Relaxed crystal structures

Bi2SeCl (R-3m), relaxed in r2SCAN+rVV10:
{"group": "R-3m", "cell": {"a": 4.183, "c": 50.244}, "sites": [["Bi", "6c", 0, 0, 0.0583], ["Bi", "6c", 0, 0, 0.1844], ["Se", "6c", 0, 0, 0.305], ["Cl", "6c", 0, 0, 0.4255]]}

Bi2TeCl (R-3m), relaxed in r2SCAN+rVV10:
{"group": "R-3m", "cell": {"a": 4.341, "c": 49.568}, "sites": [["Bi", "6c", 0, 0, 0.0573], ["Bi", "6c", 0, 0, 0.1837], ["Cl", "6c", 0, 0, 0.307], ["Te", "6c", 0, 0, 0.4256]]}

AuSe2Cl (Cmcm), relaxed in r2SCAN+rVV10:
{"group": "Cmcm", "cell": {"a": 3.772, "b": 11.616, "c": 8.293}, "sites": [["Au", "4c", 0, 0.0784, 0.25], ["Se", "8f", 0, 0.5969, 0.0506], ["Cl", "4c", 0, 0.822, 0.25]]}

Zr2BrCl (R3m), relaxed in r2SCAN+rVV10:
{"group": "R3m", "cell": {"a": 3.474, "c": 27.335}, "sites": [["Zr", "3a", 0, 0, 0.1231], ["Zr", "3a", 0, 0, 0.8757], ["Cl", "3a", 0, 0, 0.3935], ["Br", "3a", 0, 0, 0.6118]]}

Bi2TeCl (R-3m), relaxed in r2SCAN+rVV10:
{"group": "R-3m", "cell": {"a": 4.325, "c": 50.588}, "sites": [["Bi", "6c", 0, 0, 0.0651], ["Bi", "6c", 0, 0, 0.1834], ["Te", "6c", 0, 0, 0.3021], ["Cl", "6c", 0, 0, 0.43]]}

Bi2SCl (R-3m), relaxed in r2SCAN+rVV10:
{"group": "R-3m", "cell": {"a": 4.107, "c": 50.127}, "sites": [["Bi", "6c", 0, 0, 0.0546], ["Bi", "6c", 0, 0, 0.1849], ["S", "6c", 0, 0, 0.3057], ["Cl", "6c", 0, 0, 0.4229]]}

Hf2BrCl (R3m), relaxed in PBE:
{"group": "R3m", "cell": {"a": 3.445, "c": 30.699}, "sites": [["Hf", "3a", 0, 0, 0.1256], ["Hf", "3a", 0, 0, 0.8664], ["Cl", "3a", 0, 0, 0.4023], ["Br", "3a", 0, 0, 0.5955]]}
